Relaxed structures from a DFT study of atomic O adsorbed on Ir(111) precovered with 11.6 F per nm²

They can include metastable forms and reference structures, such as a clean host or a free molecule. Learned potentials proposed many of the starting structures, and made any amorphous part.

A slab (F12Ir96O), relaxed in rev-vdW-DF2 with the first 64 atoms held:
109
Lattice="10.9144 0 0 -5.4572 9.4522 0 0 0 27.5" pbc="T T F"
Ir 1.364 0.788 6
Ir 4.093 0.788 6
Ir 6.822 0.788 6
Ir 9.55 0.788 6
Ir 0 3.151 6
Ir 2.729 3.151 6
Ir 5.457 3.151 6
Ir 8.186 3.151 6
Ir -1.364 5.514 6
Ir 1.364 5.514 6
Ir 4.093 5.514 6
Ir 6.822 5.514 6
Ir -2.729 7.877 6
Ir 0 7.877 6
Ir 2.729 7.877 6
Ir 5.457 7.877 6
Ir 0 0 8.228
Ir 2.729 0 8.228
Ir 5.457 0 8.228
Ir 8.186 0 8.228
Ir -1.364 2.363 8.228
Ir 1.364 2.363 8.228
Ir 4.093 2.363 8.228
Ir 6.822 2.363 8.228
Ir -2.729 4.726 8.228
Ir 0 4.726 8.228
Ir 2.729 4.726 8.228
Ir 5.457 4.726 8.228
Ir -4.093 7.089 8.228
Ir -1.364 7.089 8.228
Ir 1.364 7.089 8.228
Ir 4.093 7.089 8.228
Ir 0 1.575 10.456
Ir 2.729 1.575 10.456
Ir 5.457 1.575 10.456
Ir 8.186 1.575 10.456
Ir -1.364 3.938 10.456
Ir 1.364 3.938 10.456
Ir 4.093 3.938 10.456
Ir 6.822 3.938 10.456
Ir -2.729 6.301 10.456
Ir 0 6.301 10.456
Ir 2.729 6.301 10.456
Ir 5.457 6.301 10.456
Ir -4.093 8.665 10.456
Ir -1.364 8.665 10.456
Ir 1.364 8.665 10.456
Ir 4.093 8.665 10.456
Ir 1.364 0.788 12.684
Ir 4.093 0.788 12.684
Ir 6.822 0.788 12.684
Ir 9.55 0.788 12.684
Ir 0 3.151 12.684
Ir 2.729 3.151 12.684
Ir 5.457 3.151 12.684
Ir 8.186 3.151 12.684
Ir -1.364 5.514 12.684
Ir 1.364 5.514 12.684
Ir 4.093 5.514 12.684
Ir 6.822 5.514 12.684
Ir -2.729 7.877 12.684
Ir 0 7.877 12.684
Ir 2.729 7.877 12.684
Ir 5.457 7.877 12.684
Ir 6.811 2.346 14.876
Ir -1.344 2.351 14.879
Ir 4.09 2.357 14.949
Ir -2.723 4.742 14.874
Ir 0.014 4.727 14.94
Ir 5.452 4.713 14.902
Ir -4.076 7.102 14.916
Ir 4.082 7.095 14.922
Ir -5.449 9.446 14.947
Ir 2.734 9.446 14.939
Ir 2.737 0.002 14.954
Ir 1.374 2.361 14.952
Ir 2.733 4.722 14.953
Ir -1.352 7.089 14.952
Ir 1.366 7.085 14.956
Ir 0.005 9.444 14.954
Ir 5.485 6.269 17.037
Ir -0.007 1.575 17.097
Ir 2.736 1.578 17.101
Ir 5.476 1.581 17.102
Ir 8.188 1.603 17.085
Ir -1.386 3.927 17.081
Ir 1.353 3.934 17.102
Ir 4.141 3.948 17.102
Ir 6.84 3.944 17.084
Ir -2.742 6.287 17.098
Ir -0.007 6.277 17.103
Ir 2.762 6.296 17.1
Ir -4.098 8.643 17.1
Ir -1.353 8.655 17.104
Ir 1.388 8.681 17.102
Ir 4.104 8.662 17.095
O 8.185 3.155 18.418
F -0.08 1.614 19
F 2.739 1.576 18.992
F 5.551 1.623 19.004
F 1.351 3.933 18.998
F 4.199 3.989 19.009
F -2.789 6.196 19.011
F -0.012 6.26 19
F 2.787 6.296 18.997
F -4.109 8.612 18.998
F 4.114 8.644 18.998
F -1.353 8.655 18.994
F 1.404 8.69 18.999

A slab (F12Ir96O), relaxed in rev-vdW-DF2 with the first 64 atoms held:
109
Lattice="10.9144 0 0 -5.4572 9.4522 0 0 0 27.5" pbc="T T F"
Ir 1.364 0.788 6
Ir 4.093 0.788 6
Ir 6.822 0.788 6
Ir 9.55 0.788 6
Ir 0 3.151 6
Ir 2.729 3.151 6
Ir 5.457 3.151 6
Ir 8.186 3.151 6
Ir -1.364 5.514 6
Ir 1.364 5.514 6
Ir 4.093 5.514 6
Ir 6.822 5.514 6
Ir -2.729 7.877 6
Ir 0 7.877 6
Ir 2.729 7.877 6
Ir 5.457 7.877 6
Ir 0 0 8.228
Ir 2.729 0 8.228
Ir 5.457 0 8.228
Ir 8.186 0 8.228
Ir -1.364 2.363 8.228
Ir 1.364 2.363 8.228
Ir 4.093 2.363 8.228
Ir 6.822 2.363 8.228
Ir -2.729 4.726 8.228
Ir 0 4.726 8.228
Ir 2.729 4.726 8.228
Ir 5.457 4.726 8.228
Ir -4.093 7.089 8.228
Ir -1.364 7.089 8.228
Ir 1.364 7.089 8.228
Ir 4.093 7.089 8.228
Ir 0 1.575 10.456
Ir 2.729 1.575 10.456
Ir 5.457 1.575 10.456
Ir 8.186 1.575 10.456
Ir -1.364 3.938 10.456
Ir 1.364 3.938 10.456
Ir 4.093 3.938 10.456
Ir 6.822 3.938 10.456
Ir -2.729 6.301 10.456
Ir 0 6.301 10.456
Ir 2.729 6.301 10.456
Ir 5.457 6.301 10.456
Ir -4.093 8.665 10.456
Ir -1.364 8.665 10.456
Ir 1.364 8.665 10.456
Ir 4.093 8.665 10.456
Ir 1.364 0.788 12.684
Ir 4.093 0.788 12.684
Ir 6.822 0.788 12.684
Ir 9.55 0.788 12.684
Ir 0 3.151 12.684
Ir 2.729 3.151 12.684
Ir 5.457 3.151 12.684
Ir 8.186 3.151 12.684
Ir -1.364 5.514 12.684
Ir 1.364 5.514 12.684
Ir 4.093 5.514 12.684
Ir 6.822 5.514 12.684
Ir -2.729 7.877 12.684
Ir 0 7.877 12.684
Ir 2.729 7.877 12.684
Ir 5.457 7.877 12.684
Ir -1.343 2.351 14.878
Ir 6.808 2.351 14.879
Ir -2.725 4.744 14.879
Ir 0.013 4.725 14.936
Ir 2.732 4.706 14.923
Ir 5.451 4.729 14.931
Ir 1.356 7.094 14.919
Ir 4.112 7.096 14.923
Ir 2.736 9.441 14.936
Ir 1.372 2.356 14.951
Ir 4.094 2.357 14.95
Ir -4.087 7.091 14.95
Ir -1.362 7.09 14.95
Ir -5.448 9.449 14.951
Ir -2.723 9.449 14.958
Ir 0 9.45 14.95
Ir 2.737 6.297 17.044
Ir -0.006 1.579 17.096
Ir 2.735 1.579 17.104
Ir 5.475 1.579 17.101
Ir 8.19 1.596 17.084
Ir -1.38 3.924 17.084
Ir 1.359 3.948 17.101
Ir 6.852 3.921 17.075
Ir 4.114 3.95 17.096
Ir -2.722 6.284 17.101
Ir 0.017 6.278 17.096
Ir 5.458 6.278 17.096
Ir -4.092 8.658 17.105
Ir -1.348 8.655 17.1
Ir 1.393 8.662 17.096
Ir 4.082 8.664 17.101
O 8.194 3.146 18.421
F -0.077 1.62 19
F 2.739 1.577 18.994
F 5.552 1.621 19.003
F 1.374 3.97 19.004
F 4.111 3.969 19.001
F -2.721 6.197 19.003
F 0.038 6.268 19
F 5.44 6.271 19.001
F 1.412 8.649 19
F 4.071 8.64 19.004
F -4.089 8.655 18.994
F -1.344 8.653 18.99

A slab (F12Ir96O), relaxed in rev-vdW-DF2 with the first 64 atoms held:
109
Lattice="10.9144 0 0 -5.4572 9.4522 0 0 0 27.5" pbc="T T F"
Ir 1.364 0.788 6
Ir 4.093 0.788 6
Ir 6.822 0.788 6
Ir 9.55 0.788 6
Ir 0 3.151 6
Ir 2.729 3.151 6
Ir 5.457 3.151 6
Ir 8.186 3.151 6
Ir -1.364 5.514 6
Ir 1.364 5.514 6
Ir 4.093 5.514 6
Ir 6.822 5.514 6
Ir -2.729 7.877 6
Ir 0 7.877 6
Ir 2.729 7.877 6
Ir 5.457 7.877 6
Ir 0 0 8.228
Ir 2.729 0 8.228
Ir 5.457 0 8.228
Ir 8.186 0 8.228
Ir -1.364 2.363 8.228
Ir 1.364 2.363 8.228
Ir 4.093 2.363 8.228
Ir 6.822 2.363 8.228
Ir -2.729 4.726 8.228
Ir 0 4.726 8.228
Ir 2.729 4.726 8.228
Ir 5.457 4.726 8.228
Ir -4.093 7.089 8.228
Ir -1.364 7.089 8.228
Ir 1.364 7.089 8.228
Ir 4.093 7.089 8.228
Ir 0 1.575 10.456
Ir 2.729 1.575 10.456
Ir 5.457 1.575 10.456
Ir 8.186 1.575 10.456
Ir -1.364 3.938 10.456
Ir 1.364 3.938 10.456
Ir 4.093 3.938 10.456
Ir 6.822 3.938 10.456
Ir -2.729 6.301 10.456
Ir 0 6.301 10.456
Ir 2.729 6.301 10.456
Ir 5.457 6.301 10.456
Ir -4.093 8.665 10.456
Ir -1.364 8.665 10.456
Ir 1.364 8.665 10.456
Ir 4.093 8.665 10.456
Ir 1.364 0.788 12.684
Ir 4.093 0.788 12.684
Ir 6.822 0.788 12.684
Ir 9.55 0.788 12.684
Ir 0 3.151 12.684
Ir 2.729 3.151 12.684
Ir 5.457 3.151 12.684
Ir 8.186 3.151 12.684
Ir -1.364 5.514 12.684
Ir 1.364 5.514 12.684
Ir 4.093 5.514 12.684
Ir 6.822 5.514 12.684
Ir -2.729 7.877 12.684
Ir 0 7.877 12.684
Ir 2.729 7.877 12.684
Ir 5.457 7.877 12.684
Ir -1.357 2.359 14.848
Ir 1.391 2.37 14.921
Ir 6.806 2.353 14.877
Ir -2.728 4.745 14.877
Ir 0.012 4.726 14.936
Ir 5.452 4.729 14.941
Ir -2.721 9.448 14.948
Ir 2.735 9.441 14.936
Ir 5.464 9.425 14.92
Ir 4.1 2.36 14.95
Ir 2.736 4.727 14.959
Ir -4.087 7.085 14.95
Ir -1.354 7.088 14.952
Ir 1.373 7.084 14.957
Ir 4.096 7.083 14.959
Ir 0.007 9.444 14.952
Ir -0.002 1.577 17.038
Ir 2.718 1.576 17.096
Ir 5.482 1.578 17.099
Ir 8.225 1.595 17.09
Ir -1.362 3.895 17.09
Ir 1.339 3.913 17.103
Ir 4.128 3.928 17.105
Ir 6.866 3.913 17.074
Ir -2.719 6.279 17.099
Ir -0.004 6.272 17.102
Ir 2.739 6.295 17.107
Ir 5.484 6.277 17.105
Ir -4.099 8.673 17.096
Ir -1.353 8.658 17.096
Ir 1.388 8.683 17.102
Ir 4.102 8.699 17.103
O 8.202 3.142 18.43
F 2.702 1.571 18.993
F 5.555 1.616 19.001
F 1.298 3.869 19.01
F 4.139 3.925 19.001
F -2.716 6.197 19.001
F -0.005 6.257 18.998
F 2.743 6.293 18.997
F 5.492 6.269 19.001
F -4.103 8.69 18.993
F -1.354 8.658 18.987
F 1.4 8.691 18.998
F 4.12 8.757 19.01
